Relaxed structures: F-43m InP(110) on I-42d CuGaSe2(101)

3 cells of InP(110) on 2 of CuGaSe2(101), with [001] along [010]; the film is strained by −0.9% and −5.0% in the plane and +2.9% along its normal. The learned potential PET-MAD placed the film on the substrate, for up to three pairs of terminations. DFT then relaxed up to 6 Å on each side of the interface, with the rest of the substrate held and the rest of the film rigid, and the same atoms of each slab alone.

The interface (20 Cu, 20 Ga, 33 In, 33 P and 40 Se atoms), relaxed in r2SCAN+rVV10:
146
Lattice="5.5943 0 0 0 12.3769 0 0 0 60.48" pbc="T T F"
Se 4.212 5.305 6.502
Se 1.415 11.493 6.502
Se 1.314 2.914 7.513
Se 4.111 9.103 7.513
Ga 2.404 0.838 7.69
Ga 5.201 7.027 7.69
Ga 2.785 4.657 8.286
Ga 5.582 10.845 8.286
Se 4.281 0.423 9.066
Se 1.484 6.612 9.066
Cu 0.112 2.336 9.506
Cu 2.91 8.524 9.506
Se 4.198 4.105 10.203
Se 1.401 10.294 10.203
Cu 5.562 5.978 10.819
Cu 2.765 12.167 10.819
Se 1.393 1.666 11.437
Se 4.191 7.855 11.437
Ga 2.797 3.527 12.078
Ga 0 9.715 12.078
Se 1.377 5.39 12.702
Se 4.174 11.579 12.702
Ga 0 1.065 13.326
Ga 2.797 7.253 13.326
Se 4.196 2.938 13.969
Se 1.399 9.126 13.969
Cu 0 4.791 14.573
Cu 2.797 10.98 14.573
Se 1.42 0.466 15.197
Se 4.217 6.654 15.197
Cu 2.797 2.329 15.821
Cu 0 8.518 15.821
Se 1.399 4.183 16.425
Se 4.196 10.371 16.425
Ga 2.797 6.055 17.068
Ga 0 12.244 17.068
Se 4.174 1.73 17.692
Se 1.377 7.919 17.692
Ga 0 3.593 18.316
Ga 2.797 9.782 18.316
Se 4.196 5.466 18.959
Se 1.399 11.655 18.959
Cu 2.797 1.131 19.564
Cu 0 7.32 19.564
Se 1.42 2.994 20.187
Se 4.217 9.183 20.187
Cu 2.797 4.858 20.811
Cu 0 11.046 20.811
Se 4.196 0.523 21.416
Se 1.399 6.711 21.416
Ga 0 2.396 22.059
Ga 2.797 8.584 22.059
Se 4.174 4.259 22.682
Se 1.377 10.447 22.682
Ga 0 6.122 23.306
Ga 2.797 12.31 23.306
Se 1.399 1.806 23.949
Se 4.196 7.995 23.949
Cu 2.797 3.66 24.554
Cu 0 9.848 24.554
Se 1.42 5.523 25.178
Se 4.217 11.711 25.178
Cu 0.001 1.21 25.815
Cu 2.843 7.338 25.832
Se 4.242 3.08 26.4
Se 1.344 9.169 26.378
Ga 2.706 11.08 26.919
Ga 0.015 4.957 27.105
Se 1.565 0.69 27.578
Se 4.035 6.702 27.807
Ga 5.414 8.628 28.197
Ga 3.028 2.516 28.42
Se 4.016 10.498 28.808
Cu 5.454 12.293 28.902
Se 1.545 4.42 28.981
Cu 2.439 6.398 29.996
Se 4.709 1.782 30.075
Se 0.798 8.24 30.301
Cu 2.275 10.008 30.386
Cu 1.001 2.994 30.836
P 3.147 6.615 32.108
In 4.507 8.738 32.336
P 2.986 10.805 32.272
In 4.003 0.68 32.448
P 2.467 2.679 32.46
In 4.174 4.468 32.749
In 1.72 6.695 34.279
P 0.064 0.498 34.427
In 1.625 10.839 34.409
P 0.247 8.734 34.476
P 0.184 4.689 34.632
In 1.467 2.554 34.739
In 4.394 0.453 36.634
P 2.891 6.74 36.581
In 4.414 8.75 36.606
P 2.923 10.803 36.613
P 3.01 2.563 36.703
In 4.334 4.714 36.703
P 0.154 0.513 38.779
In 1.592 2.575 38.779
P 0.154 4.638 38.779
In 1.592 6.7 38.779
P 0.154 8.764 38.779
In 1.592 10.826 38.779
In 4.389 0.512 40.92
P 2.951 2.575 40.92
In 4.389 4.637 40.92
P 2.951 6.701 40.92
In 4.389 8.763 40.92
P 2.951 10.827 40.92
P 0.154 0.513 43.06
In 1.592 2.575 43.06
P 0.154 4.638 43.06
In 1.592 6.7 43.06
P 0.154 8.764 43.06
In 1.592 10.826 43.06
In 4.389 0.512 45.201
P 2.951 2.575 45.2
In 4.389 4.637 45.201
P 2.951 6.701 45.2
In 4.389 8.763 45.201
P 2.951 10.827 45.2
P 0.154 0.513 47.341
In 1.592 2.575 47.341
P 0.154 4.638 47.341
In 1.592 6.7 47.341
P 0.154 8.764 47.341
In 1.592 10.826 47.341
In 4.367 0.515 49.447
In 4.367 4.64 49.447
In 4.367 8.766 49.447
P 2.921 2.577 49.502
P 2.921 6.703 49.502
P 2.921 10.828 49.502
P 0.147 0.514 51.586
P 0.147 4.64 51.586
P 0.147 8.765 51.586
In 1.588 2.577 51.697
In 1.588 6.702 51.697
In 1.588 10.828 51.697
In 3.974 0.518 53.35
In 3.974 4.644 53.35
In 3.974 8.77 53.35
P 2.736 2.58 54.005
P 2.736 6.705 54.005
P 2.736 10.831 54.005

The strained slab of F-43m InP(110) alone (33 In and 33 P atoms), relaxed in r2SCAN+rVV10:
66
Lattice="5.5943 0 0 0 12.3769 0 0 0 35.84" pbc="T T F"
P 2.721 2.572 6.96
P 2.721 6.698 6.96
P 2.721 10.823 6.96
In 3.963 0.509 7.621
In 3.963 4.635 7.621
In 3.963 8.76 7.621
In 1.589 2.571 9.264
In 1.589 6.696 9.264
In 1.589 10.822 9.264
P 0.139 0.508 9.395
P 0.139 4.633 9.395
P 0.139 8.759 9.395
In 4.354 0.508 11.53
P 2.906 2.571 11.47
In 4.354 4.633 11.53
P 2.906 6.696 11.47
In 4.354 8.759 11.53
P 2.906 10.822 11.47
P 0.143 0.507 13.639
In 1.58 2.569 13.639
P 0.143 4.633 13.639
In 1.58 6.695 13.639
P 0.143 8.758 13.639
In 1.58 10.82 13.639
In 4.377 0.506 15.78
P 2.94 2.57 15.78
In 4.377 4.632 15.78
P 2.94 6.695 15.78
In 4.377 8.757 15.78
P 2.94 10.821 15.78
P 0.143 0.507 17.92
In 1.58 2.569 17.92
P 0.143 4.633 17.92
In 1.58 6.695 17.92
P 0.143 8.758 17.92
In 1.58 10.82 17.92
In 4.377 0.506 20.06
P 2.94 2.57 20.06
In 4.377 4.632 20.06
P 2.94 6.695 20.06
In 4.377 8.757 20.06
P 2.94 10.821 20.06
P 0.143 0.507 22.201
In 1.58 2.569 22.201
P 0.143 4.633 22.201
In 1.58 6.695 22.201
P 0.143 8.758 22.201
In 1.58 10.82 22.201
In 4.355 0.509 24.306
In 4.355 4.635 24.306
In 4.355 8.76 24.306
P 2.91 2.571 24.362
P 2.91 6.697 24.362
P 2.91 10.822 24.362
P 0.136 0.508 26.445
P 0.136 4.634 26.445
P 0.136 8.759 26.445
In 1.577 2.571 26.557
In 1.577 6.697 26.557
In 1.577 10.822 26.557
In 3.962 0.513 28.21
In 3.962 4.638 28.21
In 3.962 8.764 28.21
P 2.724 2.574 28.864
P 2.724 6.7 28.864
P 2.724 10.825 28.864

The interface (20 Cu, 20 Ga, 33 In, 33 P and 40 Se atoms), relaxed in r2SCAN+rVV10:
146
Lattice="5.5943 0 0 0 12.3769 0 0 0 60.48" pbc="T T F"
Se 3.815 1.667 6.53
Se 1.018 7.855 6.53
Cu 5.514 0.382 7.221
Cu 2.717 6.571 7.221
Cu 5.272 2.949 7.816
Cu 2.475 9.137 7.816
Se 4.3 5.226 8.113
Se 1.503 11.415 8.113
Ga 2.882 1.01 8.622
Ga 0.085 7.199 8.622
Se 1.42 2.841 9.367
Se 4.217 9.029 9.367
Ga 2.802 4.752 9.963
Ga 0.004 10.941 9.963
Se 4.192 0.419 10.602
Se 1.395 6.607 10.602
Cu 5.589 2.265 11.205
Cu 2.792 8.454 11.205
Se 4.217 4.126 11.829
Se 1.42 10.314 11.829
Cu 0 5.989 12.453
Cu 2.797 12.177 12.453
Se 1.399 1.654 13.057
Se 4.196 7.842 13.057
Ga 2.797 3.527 13.7
Ga 0 9.715 13.7
Se 1.377 5.39 14.324
Se 4.174 11.579 14.324
Ga 0 1.065 14.948
Ga 2.797 7.253 14.948
Se 4.196 2.938 15.591
Se 1.399 9.126 15.591
Cu 0 4.791 16.195
Cu 2.797 10.98 16.195
Se 1.42 0.466 16.819
Se 4.217 6.654 16.819
Cu 2.797 2.329 17.443
Cu 0 8.518 17.443
Se 1.399 4.183 18.047
Se 4.196 10.371 18.047
Ga 2.797 6.055 18.69
Ga 0 12.244 18.69
Se 4.174 1.73 19.314
Se 1.377 7.919 19.314
Ga 0 3.593 19.938
Ga 2.797 9.782 19.938
Se 4.196 5.466 20.581
Se 1.399 11.655 20.581
Cu 2.797 1.131 21.186
Cu 0 7.32 21.186
Se 1.42 2.994 21.809
Se 4.217 9.183 21.809
Cu 2.797 4.858 22.433
Cu 0 11.046 22.433
Se 4.196 0.523 23.038
Se 1.399 6.711 23.038
Ga 0 2.396 23.681
Ga 2.797 8.584 23.681
Se 4.174 4.259 24.304
Se 1.377 10.447 24.304
Ga 0 6.122 24.928
Ga 2.797 12.31 24.928
Se 1.425 1.839 25.532
Se 4.155 7.946 25.614
Cu 5.549 9.806 26.125
Cu 2.819 3.677 26.189
Se 1.427 5.522 26.831
Se 4.25 11.713 26.752
Cu 5.55 1.279 27.31
Cu 2.841 7.33 27.573
Se 1.389 9.219 27.941
Se 4.154 3.055 28.075
Ga 2.691 11.211 28.527
Ga 0.024 4.855 28.683
Se 1.332 0.652 29.133
Se 4.284 6.727 29.491
Ga 0.068 8.761 29.884
Ga 2.993 2.14 30.1
Se 3.756 10.164 30.4
Se 1.705 4.371 30.471
In 4.589 1.875 32.192
P 0.667 8.457 32.183
P 0.899 0.232 32.292
P 0.316 4.159 32.284
In 4.771 6.442 32.318
In 5.026 10.67 32.683
In 1.863 4.242 34.38
P 3.319 6.322 34.385
In 2.018 8.464 34.405
P 3.413 2.271 34.451
P 3.342 10.577 34.544
In 1.852 0.288 34.571
P 0.588 8.417 36.541
In 4.707 2.285 36.613
P 0.581 4.329 36.579
In 4.7 6.369 36.572
In 4.731 10.476 36.637
P 0.514 0.2 36.686
In 1.917 0.192 38.748
P 3.355 2.256 38.748
In 1.917 4.318 38.748
P 3.355 6.381 38.748
In 1.917 8.443 38.748
P 3.355 10.507 38.748
P 0.557 0.193 40.888
In 4.714 2.255 40.888
P 0.557 4.318 40.888
In 4.714 6.38 40.888
P 0.557 8.444 40.888
In 4.714 10.506 40.888
In 1.917 0.192 43.028
P 3.355 2.256 43.028
In 1.917 4.318 43.028
P 3.355 6.381 43.028
In 1.917 8.443 43.028
P 3.355 10.507 43.028
P 0.557 0.193 45.169
In 4.714 2.255 45.169
P 0.557 4.318 45.169
In 4.714 6.38 45.169
P 0.557 8.444 45.169
In 4.714 10.506 45.169
In 1.917 0.192 47.309
P 3.355 2.256 47.309
In 1.917 4.318 47.309
P 3.355 6.381 47.309
In 1.917 8.443 47.309
P 3.355 10.507 47.309
In 4.736 2.258 49.415
In 4.736 6.383 49.415
In 4.736 10.509 49.415
P 0.587 0.194 49.471
P 0.587 4.32 49.471
P 0.587 8.446 49.471
P 3.362 2.257 51.554
P 3.362 6.383 51.554
P 3.362 10.508 51.554
In 1.921 0.194 51.665
In 1.921 4.32 51.665
In 1.921 8.445 51.665
In 5.129 2.261 53.318
In 5.129 6.387 53.318
In 5.129 10.513 53.318
P 0.773 0.197 53.973
P 0.773 4.323 53.973
P 0.773 8.448 53.973
